Relaxed structures from a DFT study of one HCl molecule in phosphosilicate glass with one P to eight Si (modelled as Si32P4O74)

They can include metastable forms, forms that only their symmetry keeps from distorting, and reference structures, such as a clean host or a free molecule. Many lattices were held, and may come from another functional. Learned potentials proposed many of the starting structures, and made any amorphous part.

A cell of the film with one added HCl (1 Cl, 1 H, 74 O, 4 P and 32 Si atoms), relaxed in r2SCAN+rVV10:
112
Lattice="12.1253 0.0608 -0.2685 0.059 11.2453 0.1404 -0.2671 0.1407 11.6367" pbc="T T T"
O 11.186 3.575 0.045
O 2.445 4.016 0.048
Si 11.032 7.205 0.072
O 3.077 10.452 0.171
Si 6.451 8 0.325
O 5.037 8.77 0.317
Si 9.091 9.669 0.312
O 5.466 0.066 0.631
O 7.135 2.062 0.568
O 7.646 9.027 0.665
Si 3.503 3.094 0.83
Si 4.445 10.132 0.947
O 0.907 0.135 1.289
O 6.325 6.772 1.356
O 11.032 6.75 1.633
O 9.657 10.395 1.617
O 2.741 1.966 1.687
O 4.325 4.039 1.847
Si 7.61 2.338 2.102
O 8.495 3.697 2.279
Si 1.546 1.144 2.386
O 4.22 9.925 2.522
O 1.691 6.492 2.574
O 8.53 1.174 2.716
O 0.376 2.097 2.938
Si 5.994 6.736 2.944
O 6.247 2.581 2.978
P 10.565 6.949 3.102
Si 9.192 10.926 3.068
Si 5.228 3.828 3.158
O 9.495 5.86 3.349
O 6.039 5.205 3.418
O 4.586 7.453 3.357
O 10.131 8.281 3.467
O 2.208 0.361 3.617
Si 9.233 4.263 3.597
O 7.181 7.551 3.662
O 7.953 10.109 3.679
O 10.681 3.616 3.84
P 1.175 5.937 3.804
Si 4.353 9 3.838
O 1.093 4.392 3.907
O 11.827 6.465 3.945
Si 0.088 3.11 4.138
O 10.465 10.926 4.053
O 4.273 3.588 4.44
Si 7.22 8.947 4.48
O 3.036 9.279 4.734
O 5.67 9.408 4.704
O 8.328 4.043 4.911
O 2.014 6.388 5.067
Si 2.241 10.664 5.056
O 0.714 10.344 5.436
Si 11.255 10.616 5.42
O 0.448 2.438 5.556
O 7.963 8.642 5.865
Si 4.503 3.862 6.015
O 2.939 0.196 6.112
O 10.918 0.687 6.183
O 6.048 4.213 6.285
Si 7.645 4.467 6.32
O 10.787 9.336 6.295
O 3.624 5.17 6.49
P 2.175 5.761 6.525
Si 11.769 1.987 6.596
O 8.008 6.023 6.558
O 3.956 2.58 6.795
O 1.097 4.861 6.9
Si 8.003 7.556 7.05
Si 3.791 1.024 7.187
O 10.752 3.099 7.163
O 5.253 0.391 7.398
O 2.317 7.051 7.389
O 8.222 3.535 7.512
Si 10.472 9.023 7.846
O 6.671 7.788 7.905
O 9.312 7.898 7.931
O 0.641 1.466 8.03
Si 9.576 3.099 8.266
O 7.685 11.258 8.389
O 3.081 0.967 8.645
O 10.115 10.396 8.61
O 11.728 8.428 8.663
O 4.335 7.604 8.901
Si 6.151 11.29 8.868
O 9.472 1.682 9.034
Si 2.802 7.219 8.959
Si 1.77 1.773 9.126
Si 5.782 8.221 9.144
O 2.044 3.352 9.197
Si 9.042 11.39 9.251
O 9.929 4.239 9.37
O 5.721 9.815 9.386
Cl 6.006 4.553 9.668
O 2.535 5.839 9.713
O 2.028 8.401 9.713
O 5.924 1.139 9.914
Si 1.71 4.556 10.203
O 0.112 4.909 10.165
H 6.313 5.694 10.204
Si 0.521 8.646 10.224
O 6.426 7.531 10.477
O 1.331 1.292 10.595
P 10.848 4.639 10.56
O 0.399 10.142 10.806
O 8.729 10.908 10.767
O 10.235 6.052 10.881
Si 5.582 1.543 11.445
O 0.114 7.642 11.438
O 4.284 2.517 11.456
O 9.782 8.588 11.469
Si 1.324 11.187 11.615

A cell of the film with one added HCl (1 Cl, 1 H, 74 O, 4 P and 32 Si atoms), relaxed in r2SCAN+rVV10:
112
Lattice="12.1253 0.0608 -0.2685 0.059 11.2453 0.1404 -0.2671 0.1407 11.6367" pbc="T T T"
O 2.449 4.006 0.032
Si 11.051 7.215 0.061
O 3.104 10.425 0.11
O 11.195 3.633 0.196
Si 6.497 7.985 0.297
O 5.088 8.77 0.331
Si 9.105 9.654 0.328
O 5.47 0.089 0.609
O 7.149 2.099 0.558
O 7.69 8.982 0.735
Si 3.513 3.098 0.821
Si 4.464 10.133 0.913
O 0.968 0.101 1.311
O 6.328 6.729 1.296
O 11.095 6.808 1.627
O 9.7 10.401 1.61
O 2.762 1.963 1.685
O 4.331 4.049 1.834
Si 7.634 2.369 2.095
O 8.501 3.734 2.306
Si 1.58 1.13 2.405
O 1.806 6.334 2.505
O 4.18 9.952 2.484
O 8.558 1.197 2.685
Si 5.995 6.743 2.885
O 0.393 2.061 2.967
O 6.265 2.596 2.965
Si 9.209 10.944 3.047
Si 5.243 3.841 3.138
P 10.647 6.977 3.102
O 9.588 5.878 3.33
O 4.589 7.472 3.289
O 6.032 5.225 3.411
O 10.213 8.297 3.505
Si 9.262 4.302 3.615
O 7.184 7.574 3.584
O 7.954 10.131 3.626
O 2.236 0.375 3.658
O 10.677 3.584 3.849
P 1.25 5.871 3.754
Si 4.342 9.011 3.786
O 11.948 6.499 3.884
O 1.102 4.345 3.952
O 10.46 10.933 4.054
Si 0.08 3.071 4.166
O 4.288 3.578 4.417
Si 7.214 8.964 4.413
O 5.664 9.427 4.637
O 3.031 9.261 4.705
O 8.353 4.155 4.936
O 2.114 6.348 5.011
Si 2.232 10.636 5.068
O 0.698 10.31 5.429
Si 11.235 10.584 5.42
O 0.414 2.435 5.607
O 7.946 8.661 5.8
Si 4.539 3.811 5.99
O 2.922 0.131 6.156
O 10.899 0.656 6.183
O 6.082 4.09 6.301
Si 7.647 4.525 6.346
O 10.737 9.33 6.311
O 3.748 5.185 6.47
P 2.316 5.775 6.468
Si 11.767 1.918 6.643
O 7.781 6.105 6.63
O 3.875 2.573 6.747
Cl 10.764 5.943 6.672
O 1.272 4.82 6.866
H -0.126 5.326 6.929
Si 7.862 7.661 7.052
Si 3.775 1.019 7.182
O 10.795 2.999 7.324
O 2.393 7.054 7.338
O 5.269 0.46 7.37
O 8.263 3.637 7.549
O 6.49 7.998 7.809
Si 10.383 9.048 7.863
O 0.687 1.352 8.017
O 9.116 8.047 7.997
Si 9.55 3.091 8.339
O 7.626 11.114 8.414
O 10.116 10.454 8.616
O 3.121 0.98 8.668
O 11.617 8.422 8.692
Si 6.093 11.292 8.869
Si 2.769 7.207 8.953
O 4.311 7.523 9.033
Si 1.773 1.736 9.133
O 9.3 1.674 9.063
O 1.981 3.327 9.185
Si 5.708 8.285 9.161
Si 8.973 11.358 9.268
O 5.506 9.877 9.399
O 9.875 4.152 9.522
O 1.963 8.415 9.617
O 2.425 5.824 9.666
O 5.95 1.175 9.898
Si 1.658 4.526 10.202
O 0.059 4.846 10.195
Si 0.477 8.648 10.196
O 6.503 7.64 10.419
O 1.334 1.275 10.608
P 10.819 4.623 10.655
O 0.392 10.132 10.816
O 8.682 10.885 10.788
O 10.22 6.053 10.91
Si 5.601 1.565 11.433
O 4.314 2.561 11.434
O 0.134 7.619 11.409
O 9.816 8.606 11.451
Si 1.343 11.159 11.617

A cell of the film with one added HCl (1 Cl, 1 H, 74 O, 4 P and 32 Si atoms), relaxed in r2SCAN+rVV10:
112
Lattice="12.1253 0.0608 -0.2685 0.059 11.2453 0.1404 -0.2671 0.1407 11.6367" pbc="T T T"
O 11.229 3.487 0.032
O 2.448 4.038 0.045
Si 11.049 7.252 0.052
O 3.093 10.458 0.134
O 5.053 8.771 0.349
Si 9.105 9.645 0.252
Si 6.452 7.966 0.353
O 7.12 2.083 0.496
O 7.66 9.011 0.596
O 5.426 0.092 0.71
Si 3.487 3.1 0.83
Si 4.428 10.12 0.964
O 0.917 0.099 1.289
O 6.361 6.826 1.476
O 9.725 10.26 1.592
O 2.712 1.957 1.652
O 11.094 7.054 1.659
O 4.295 4.015 1.881
Si 7.62 2.305 2.033
O 8.53 3.637 2.249
Si 1.54 1.125 2.379
O 8.507 1.076 2.55
O 1.717 6.441 2.532
O 4.127 9.885 2.519
O 6.266 2.562 2.916
O 0.359 2.053 2.95
Si 5.986 6.731 3.044
Si 9.191 10.856 3.001
O 9.559 5.831 3.147
P 10.593 6.982 3.124
Si 5.238 3.79 3.162
O 6.016 5.178 3.438
O 4.569 7.449 3.434
Si 9.26 4.269 3.54
O 2.232 0.368 3.607
O 7.963 10.001 3.578
O 10.112 8.22 3.7
O 10.691 3.611 3.842
P 1.204 5.893 3.767
O 1.119 4.348 3.868
O 11.859 6.418 3.911
O 7.149 7.487 3.86
Si 4.32 9.009 3.86
O 10.441 10.934 4.011
Si 0.094 3.09 4.137
O 4.334 3.5 4.473
Si 7.196 8.97 4.515
O 5.653 9.475 4.665
O 3.022 9.303 4.783
O 8.35 4.146 4.86
O 2.054 6.336 5.027
Si 2.23 10.699 5.064
O 0.691 10.404 5.421
Si 11.227 10.666 5.387
Cl 7.363 1.197 5.463
O 0.456 2.457 5.572
Si 4.573 3.836 6.034
O 7.882 8.796 5.959
O 2.91 0.267 6.108
O 10.874 0.744 6.136
O 6.075 4.36 6.287
Si 7.681 4.578 6.271
O 10.759 9.404 6.28
O 3.595 5.079 6.497
P 2.173 5.725 6.499
O 8.094 6.128 6.463
H 7.516 0.633 6.624
Si 11.739 2.017 6.595
O 4.162 2.533 6.864
O 1.054 4.876 6.873
Si 8.014 7.62 7.057
Si 3.802 0.999 7.218
O 10.739 3.143 7.17
O 2.344 7.022 7.347
O 5.158 0.179 7.487
O 8.229 3.701 7.524
Si 10.467 9.101 7.833
O 9.312 7.978 7.945
O 0.576 1.465 8.05
O 6.702 7.669 7.968
Si 9.558 3.181 8.265
O 7.639 11.259 8.419
O 3.036 0.999 8.645
O 11.742 8.502 8.609
O 10.106 10.479 8.595
Si 2.808 7.208 8.921
O 4.346 7.563 8.879
Si 6.103 11.174 8.942
O 9.384 1.75 9.001
Si 8.964 0.198 9.12
Si 1.719 1.787 9.127
O 1.986 3.368 9.19
Si 5.812 8.09 9.209
O 9.927 4.277 9.412
O 5.818 9.688 9.483
O 2.524 5.841 9.695
O 2.04 8.408 9.654
O 5.847 1.054 9.944
Si 1.692 4.573 10.206
O 0.1 4.946 10.201
Si 0.538 8.666 10.173
O 1.311 1.307 10.606
P 10.861 4.62 10.61
O 6.37 7.389 10.555
O 0.417 10.149 10.783
O 8.733 10.962 10.777
O 10.248 6.002 11.043
O 9.778 8.59 11.31
O 4.281 2.553 11.441
O 0.119 7.639 11.362
Si 5.541 1.528 11.461
Si 1.333 11.187 11.607

A cell of the film with one added HCl (1 Cl, 1 H, 74 O, 4 P and 32 Si atoms), relaxed in r2SCAN+rVV10:
112
Lattice="12.1253 0.0608 -0.2685 0.059 11.2453 0.1404 -0.2671 0.1407 11.6367" pbc="T T T"
Si 11.022 7.191 0.042
O 11.206 3.607 0.071
Si 6.43 8.008 0.33
O 5.024 8.803 0.337
Si 9.08 9.655 0.314
O 3.059 10.487 0.283
O 7.152 2.074 0.544
O 5.455 0.107 0.635
O 7.638 9.022 0.685
Si 3.513 3.135 0.805
Si 4.455 10.159 0.998
O 0.822 0.312 1.212
O 6.293 6.799 1.383
O 11.007 6.676 1.592
O 9.651 10.401 1.604
O 2.742 2.029 1.683
O 4.317 4.085 1.836
Si 7.602 2.329 2.092
O 8.498 3.678 2.296
H 1.465 7.656 2.341
Si 1.529 1.203 2.353
Cl 0.996 8.936 2.374
O 1.729 6.225 2.55
O 4.336 9.965 2.586
O 8.506 1.159 2.716
O 6.225 2.59 2.944
O 0.363 2.118 2.971
Si 5.989 6.754 2.97
Si 5.223 3.849 3.143
P 10.552 6.919 3.058
Si 9.194 10.917 3.06
O 6.04 5.215 3.424
O 9.506 5.825 3.361
O 4.586 7.476 3.409
O 10.107 8.245 3.42
O 2.194 0.354 3.539
Si 9.218 4.237 3.624
O 7.189 7.541 3.697
O 7.97 10.094 3.691
P 1.163 5.841 3.845
O 10.655 3.581 3.908
O 11.843 6.454 3.89
Si 4.398 9.031 3.898
O 1.083 4.33 4.05
O 10.482 10.913 4.028
Si 0.054 3.058 4.212
O 4.281 3.614 4.44
Si 7.255 8.937 4.514
O 3.082 9.33 4.784
O 5.713 9.395 4.784
O 8.298 4.029 4.931
O 2.007 6.407 5.043
Si 2.247 10.709 5.015
Si 11.26 10.611 5.404
O 0.731 10.412 5.46
O 0.425 2.379 5.615
O 8.027 8.637 5.884
O 2.959 0.302 6.023
Si 4.501 3.908 6.013
O 10.848 0.658 6.182
O 6.031 4.294 6.317
Si 7.637 4.485 6.339
O 10.819 9.316 6.271
O 3.603 5.206 6.485
P 2.162 5.806 6.526
Si 11.708 1.936 6.634
O 8.049 6.025 6.573
O 3.98 2.632 6.812
O 1.071 4.921 6.897
Si 3.802 1.064 7.145
Si 8.05 7.557 7.074
O 10.7 3.072 7.169
O 5.254 0.415 7.373
O 2.308 7.107 7.366
O 8.171 3.551 7.555
Si 10.512 9.021 7.83
O 6.721 7.796 7.928
O 9.373 7.876 7.941
O 0.563 1.41 8.077
Si 9.532 3.077 8.281
O 7.664 11.202 8.379
O 3.058 0.965 8.58
O 11.798 8.466 8.627
O 10.116 10.382 8.595
Si 2.815 7.226 8.94
O 4.36 7.549 8.857
Si 6.126 11.272 8.85
O 9.422 1.652 9.027
Si 1.753 1.754 9.095
O 2.011 3.339 9.141
Si 5.789 8.202 9.149
Si 9.02 11.35 9.238
O 9.903 4.191 9.399
O 5.659 9.804 9.351
O 2.518 5.821 9.639
O 2.074 8.395 9.746
O 5.916 1.13 9.899
Si 1.691 4.546 10.148
O 0.092 4.889 10.13
Si 0.553 8.649 10.222
O 6.405 7.545 10.493
O 1.389 1.284 10.577
P 10.84 4.633 10.558
O 10.217 6.049 10.838
O 0.425 10.138 10.816
O 8.711 10.877 10.754
Si 5.587 1.558 11.428
O 4.323 2.584 11.435
O 0.101 7.595 11.377
O 9.779 8.58 11.471
O 2.192 4.176 11.629
Si 1.318 11.207 11.629

A cell of the film with one added HCl (1 Cl, 1 H, 74 O, 4 P and 32 Si atoms), relaxed in r2SCAN+rVV10:
112
Lattice="12.1253 0.0608 -0.2685 0.059 11.2453 0.1404 -0.2671 0.1407 11.6367" pbc="T T T"
O 11.187 3.605 0.041
Si 10.994 7.18 0.054
Si 6.418 8.031 0.32
O 5.011 8.822 0.315
Si 9.069 9.664 0.311
O 3.009 10.464 0.304
O 7.143 2.061 0.542
O 5.403 0.128 0.627
O 7.618 9.054 0.687
Si 3.511 3.153 0.785
Si 4.425 10.162 0.991
O 0.8 0.354 1.2
O 6.277 6.819 1.368
O 10.915 6.634 1.589
O 9.652 10.408 1.606
O 2.764 2.026 1.66
O 4.312 4.101 1.819
Si 7.588 2.333 2.089
Si 1.531 1.242 2.339
O 8.481 3.68 2.294
H 11.945 9.962 2.309
O 1.694 6.341 2.541
Cl 0.687 8.953 2.518
O 4.311 9.952 2.576
O 8.5 1.166 2.716
O 6.208 2.592 2.933
O 0.388 2.179 2.959
Si 5.974 6.76 2.956
Si 5.212 3.858 3.129
P 10.493 6.915 3.059
Si 9.172 10.922 3.063
O 6.038 5.22 3.405
O 9.446 5.83 3.398
O 4.571 7.471 3.408
O 10.022 8.247 3.38
O 2.167 0.354 3.511
Si 9.193 4.236 3.63
O 7.168 7.557 3.681
O 7.943 10.115 3.695
P 1.133 5.929 3.808
O 10.639 3.591 3.891
O 11.78 6.479 3.888
Si 4.374 9.023 3.892
O 1.06 4.405 4.045
O 10.487 10.89 4.007
Si 0.057 3.123 4.198
O 4.269 3.622 4.423
Si 7.23 8.944 4.507
O 3.049 9.337 4.762
O 5.687 9.399 4.779
O 8.271 4.009 4.934
Si 2.24 10.73 5.001
O 1.933 6.484 5.056
Si 11.253 10.63 5.408
O 0.725 10.45 5.467
O 0.414 2.419 5.598
O 8.008 8.646 5.874
O 2.976 0.329 5.984
Si 4.468 3.943 5.994
O 10.822 0.692 6.148
O 5.999 4.327 6.308
Si 7.607 4.494 6.333
O 10.821 9.334 6.278
O 3.566 5.246 6.435
P 2.121 5.847 6.508
Si 11.687 1.97 6.605
O 8.035 6.033 6.56
O 3.949 2.671 6.803
O 1.048 4.95 6.905
Si 3.796 1.097 7.122
O 10.665 3.091 7.145
Si 8.029 7.564 7.064
O 5.254 0.465 7.36
O 2.286 7.132 7.375
O 8.134 3.56 7.553
Si 10.498 9.03 7.834
O 6.695 7.802 7.913
O 9.35 7.895 7.932
O 0.535 1.43 8.052
Si 9.504 3.09 8.264
O 7.653 11.2 8.379
O 3.035 0.972 8.546
O 11.767 8.465 8.65
O 10.11 10.402 8.586
Si 6.112 11.289 8.835
Si 2.792 7.235 8.947
O 4.339 7.56 8.873
O 9.403 1.667 9.015
Si 1.732 1.761 9.067
O 1.993 3.343 9.131
Si 5.77 8.218 9.136
Si 9.01 11.363 9.234
O 5.626 9.822 9.318
O 9.885 4.208 9.374
O 2.507 5.824 9.638
O 2.045 8.396 9.765
O 5.909 1.133 9.896
Si 1.673 4.551 10.137
O 0.076 4.9 10.111
Si 0.524 8.643 10.245
O 1.377 1.273 10.546
P 10.823 4.641 10.535
O 6.409 7.582 10.48
O 10.2 6.055 10.816
O 0.384 10.133 10.843
O 8.716 10.889 10.754
Si 5.572 1.568 11.42
O 4.325 2.614 11.411
O 0.077 7.6 11.41
O 9.762 8.582 11.481
O 2.168 4.172 11.617
Si 1.289 11.218 11.62

A cell of the film with one added HCl (1 Cl, 1 H, 74 O, 4 P and 32 Si atoms), relaxed in r2SCAN+rVV10:
112
Lattice="12.1253 0.0608 -0.2685 0.059 11.2453 0.1404 -0.2671 0.1407 11.6367" pbc="T T T"
Si 11.068 7.202 0.051
O 11.666 4.077 0.184
O 3.163 10.476 0.216
Si 6.377 7.846 0.338
Si 9.015 9.563 0.295
Cl 10.546 1.731 0.392
O 5.015 8.699 0.408
O 7.148 2.065 0.6
O 7.63 8.824 0.637
H 10.181 0.537 0.701
Si 3.504 3.117 0.829
O 5.604 11.266 0.796
Si 4.508 10.102 1.006
O 0.995 0.037 1.37
O 6.269 6.646 1.403
O 2.664 2.022 1.649
O 10.948 6.625 1.57
O 9.517 10.338 1.615
O 4.29 4.023 1.91
Si 7.587 2.297 2.153
Si 1.586 1.119 2.427
O 8.474 3.641 2.397
O 1.709 6.38 2.51
O 4.31 9.916 2.59
O 8.446 1.098 2.784
O 6.204 2.525 2.997
Si 5.952 6.657 2.991
O 0.381 1.975 3.054
P 10.555 6.872 3.058
Si 9.088 10.844 3.1
Si 5.193 3.768 3.214
O 9.511 5.788 3.414
O 4.552 7.405 3.381
O 10.123 8.218 3.381
O 5.996 5.14 3.514
O 2.368 0.4 3.634
Si 9.234 4.199 3.704
O 7.148 7.461 3.708
O 7.845 10.015 3.662
P 1.184 5.859 3.75
O 10.675 3.527 3.921
O 1.076 4.32 3.894
O 11.848 6.432 3.877
Si 4.35 8.948 3.883
O 10.363 10.829 4.074
Si 0.092 3.042 4.205
O 4.269 3.492 4.511
Si 7.187 8.854 4.526
O 3.008 9.252 4.731
O 5.642 9.287 4.818
O 8.348 4.001 5.043
O 2.034 6.314 5.009
Si 2.256 10.663 5.037
O 0.693 10.396 5.29
Si 11.254 10.595 5.394
O 0.478 2.422 5.642
O 8.028 8.605 5.864
Si 4.492 3.788 6.082
O 2.893 0.135 6.163
O 10.916 0.663 6.159
O 10.905 9.309 6.312
O 6.041 4.114 6.406
Si 7.632 4.447 6.433
O 3.613 5.12 6.505
P 2.163 5.724 6.485
Si 11.748 1.952 6.642
O 7.898 6.026 6.605
O 3.925 2.517 6.868
O 1.075 4.84 6.866
Si 8.065 7.552 7.081
Si 3.747 0.955 7.242
O 10.71 3.061 7.18
O 2.282 7.036 7.321
O 5.198 0.307 7.461
O 8.251 3.654 7.712
O 9.453 7.786 7.867
Si 10.551 8.973 7.851
O 6.839 7.932 8.024
O 0.555 1.422 8.13
Si 9.611 3.064 8.36
O 7.638 11.19 8.382
O 4.372 7.684 8.65
O 10.081 10.317 8.606
O 3.015 0.876 8.686
O 11.802 8.428 8.707
Si 2.876 7.199 8.855
Si 6.124 11.246 8.924
O 9.422 1.599 9.003
Si 1.734 1.725 9.177
O 2.073 3.293 9.17
Si 5.786 8.217 9.169
Si 8.999 11.308 9.239
O 5.708 9.797 9.523
O 10.149 4.037 9.554
O 2.781 5.76 9.555
O 2.099 8.284 9.742
O 5.932 1.141 9.936
O 0.273 5.053 9.971
Si 1.845 4.575 10.102
Si 0.61 8.614 10.262
P 11.09 4.799 10.524
O 6.239 7.389 10.485
O 1.346 1.3 10.678
O 10.326 6.169 10.651
O 8.641 10.799 10.746
O 0.524 10.124 10.808
Si 5.607 1.52 11.48
O 4.32 2.511 11.507
O 0.177 7.667 11.516
O 9.831 8.595 11.478
O 2.284 4.222 11.604
Si 1.394 11.171 11.671

A cell of the film with one added HCl (1 Cl, 1 H, 74 O, 4 P and 32 Si atoms), relaxed in r2SCAN+rVV10:
112
Lattice="12.0731 -0.0934 -0.0073 -0.094 11.4388 0.0469 -0.0072 0.0464 11.8446" pbc="T T T"
O 3.027 1.069 0.082
O 0.386 0.624 0.182
Si 4.085 5.931 0.17
O 5.566 1.671 0.283
O 1.299 3.075 0.337
Si 8.541 10.192 0.408
O 9.907 11.036 0.371
Si 7.136 1.419 0.477
O 7.587 4.827 0.458
O 7.308 11.238 0.562
Si 1.608 1.52 0.674
Si 1.429 4.618 0.732
O 4.022 9.861 0.746
P 6.944 6.089 0.783
O 9.974 2.76 0.851
O 2.994 4.996 0.897
O 5.414 5.999 1.129
O 8.589 9.232 1.715
O 7.611 2.169 1.846
O 7.586 6.794 2.04
O 6.039 8.818 2.059
Si 9.12 2.639 2.232
O 0.685 4.834 2.177
Si 4.651 9.598 2.189
O 1.634 1.29 2.266
O 0.728 7.403 2.34
Si 7.502 8.364 2.525
P 0.539 6.141 3.035
O 4.907 11.019 2.953
O 9.325 4.025 3.066
O 3.657 8.693 3.107
O 9.622 1.471 3.224
O 11.641 -0.076 3.522
Si 1.134 0.388 3.485
O 1.799 10.421 3.608
O 11.195 5.87 3.68
O 7.725 8.544 4.115
Si 10.282 0.424 4.237
Si 10.285 4.619 4.22
O 1.586 5.871 4.188
Si 2.794 9.385 4.3
O 9.185 10.652 4.627
Si 5.06 11.128 4.564
O 1.56 1.314 4.738
O 11.329 3.506 4.787
O 4.825 1.238 4.949
O 6.552 10.752 5.011
Si 7.894 9.831 5.118
O 1.993 8.299 5.191
O 3.893 10.197 5.215
O 3.966 6.64 5.33
Si 2.334 6.723 5.353
O 9.389 5.137 5.47
O 10.674 1.129 5.647
Si 11.228 2.568 6.12
O 5.107 3.354 6.139
Si 1.702 1.436 6.31
P 4.701 1.873 6.367
O 6.067 5.704 6.584
Si 4.957 6.867 6.606
O 3.186 1.97 6.692
O 1.818 6.074 6.747
O 5.767 8.239 6.678
O 8.023 9.37 6.671
O 0.595 2.466 6.849
O 7.64 3.643 6.795
Si 9.074 4.387 6.88
O 1.431 11.354 6.949
Si 6.165 4.187 7.089
O 10.236 3.298 7.154
O 5.479 1.205 7.413
Si 6.837 8.933 7.694
H 7.185 0.942 7.847
O 4.018 6.829 7.932
Cl 8.451 0.776 8.125
O 9.028 5.414 8.115
Si 2.65 5.979 8.141
O 3.451 10.56 8.083
O 6.044 10.138 8.421
P 1.964 10.945 8.363
O 3.114 4.475 8.523
O 5.734 4.076 8.636
O 1.223 9.6 8.677
O 7.377 7.967 8.885
Si 4.671 10.435 9.188
O 1.888 0.552 9.327
O 11.359 5.635 9.295
O 1.798 6.596 9.342
Si 4.373 4.151 9.516
Si 9.773 5.432 9.552
O 4.836 0.266 10.105
O 4.257 9.153 10.094
O 4.073 2.773 10.237
Si 0.42 6.464 10.169
Si 0.584 9.424 10.208
O 9.603 4.038 10.324
O 9.201 6.733 10.337
O 11.487 10.427 10.279
Si 8.005 7.817 10.372
O 11.994 7.883 10.413
O 10.554 1.552 10.464
O 4.515 5.354 10.593
O 8.407 9.28 10.936
Si 4.351 1.442 11.091
O 8.014 2.067 11.101
Si 9.527 2.647 11.12
Si 11.144 0.222 11.184
O 1.848 9.511 11.216
Si 3.365 8.991 11.431
O 0.694 5.617 11.508
O 6.921 7.217 11.468
O 3.434 7.438 11.853

A cell of the film with one added HCl (1 Cl, 1 H, 74 O, 4 P and 32 Si atoms), relaxed in r2SCAN+rVV10:
112
Lattice="12.0731 -0.0934 -0.0073 -0.094 11.4388 0.0469 -0.0072 0.0464 11.8446" pbc="T T T"
O 0.373 0.667 0.112
O 3.02 1.066 0.101
Si 4.09 5.951 0.174
O 5.563 1.661 0.312
O 1.315 3.091 0.353
Si 8.558 10.186 0.415
O 9.926 11.027 0.358
Si 7.137 1.41 0.467
O 7.59 4.832 0.466
O 7.323 11.232 0.556
Si 1.592 1.526 0.665
Si 1.441 4.634 0.742
O 9.978 2.751 0.788
P 6.949 6.097 0.785
O 4.011 9.872 0.752
O 3.003 5.018 0.911
O 5.42 6.017 1.13
O 8.595 9.238 1.732
O 7.638 2.169 1.821
O 7.588 6.805 2.041
O 6.041 8.84 2.056
Si 9.151 2.638 2.188
O 0.693 4.846 2.184
Si 4.645 9.607 2.191
O 1.573 1.257 2.25
O 0.726 7.416 2.383
Si 7.498 8.373 2.534
O 9.373 4.02 3.02
O 4.878 11.03 2.957
P 0.55 6.141 3.059
O 3.662 8.685 3.113
O 9.674 1.47 3.168
Si 1.108 0.359 3.484
O 1.787 10.4 3.608
O 11.53 11.304 3.596
O 11.219 5.851 3.718
O 7.698 8.538 4.13
Si 10.26 0.411 4.213
Si 10.295 4.595 4.216
O 1.621 5.863 4.19
Si 2.797 9.38 4.3
O 9.126 10.668 4.572
Si 5.033 11.148 4.569
O 1.525 1.3 4.727
O 11.322 3.475 4.802
O 4.794 1.253 4.95
O 6.521 10.755 5.003
Si 7.863 9.842 5.111
O 1.999 8.289 5.204
O 3.877 10.2 5.221
O 3.996 6.657 5.344
O 9.358 5.085 5.445
Si 2.365 6.708 5.359
O 10.599 1.108 5.642
Si 11.191 2.529 6.126
H 0.13 8.609 6.134
O 5.092 3.361 6.155
Si 1.685 1.419 6.3
P 4.672 1.877 6.381
Cl 11.02 8.209 6.532
O 6.081 5.696 6.616
Si 4.981 6.868 6.632
O 3.144 2.009 6.667
O 1.844 6.062 6.749
O 5.784 8.248 6.71
O 8.016 9.442 6.682
O 7.631 3.618 6.838
O 0.548 2.403 6.862
Si 9.061 4.371 6.874
O 1.462 11.323 6.925
Si 6.155 4.169 7.114
O 10.196 3.253 7.162
O 5.426 1.199 7.427
Si 6.851 8.962 7.711
O 4.029 6.828 7.948
O 9.056 5.433 8.08
O 3.484 10.556 8.077
Si 2.662 5.975 8.152
P 1.997 10.936 8.347
O 3.114 4.471 8.542
O 6.096 10.174 8.46
O 5.73 4.07 8.663
O 1.26 9.589 8.666
O 7.41 7.981 8.882
Si 4.701 10.47 9.191
O 1.906 0.553 9.298
O 11.371 5.606 9.311
O 1.8 6.6 9.34
Si 4.371 4.154 9.539
Si 9.779 5.426 9.528
O 4.834 0.291 10.118
O 4.28 9.183 10.097
Si 0.425 6.463 10.169
Si 0.593 9.419 10.184
O 11.492 10.422 10.242
O 4.062 2.796 10.289
O 9.566 4.017 10.266
O 9.211 6.719 10.329
O 10.496 1.514 10.393
Si 8.025 7.813 10.372
O 11.995 7.883 10.399
O 4.517 5.372 10.598
O 8.433 9.271 10.944
Si 11.134 0.217 11.137
Si 4.345 1.451 11.117
O 7.988 2.048 11.061
Si 9.503 2.631 11.069
O 1.85 9.516 11.202
Si 3.372 9.009 11.422
O 0.708 5.635 11.519
O 6.935 7.219 11.463
O 3.441 7.456 11.846
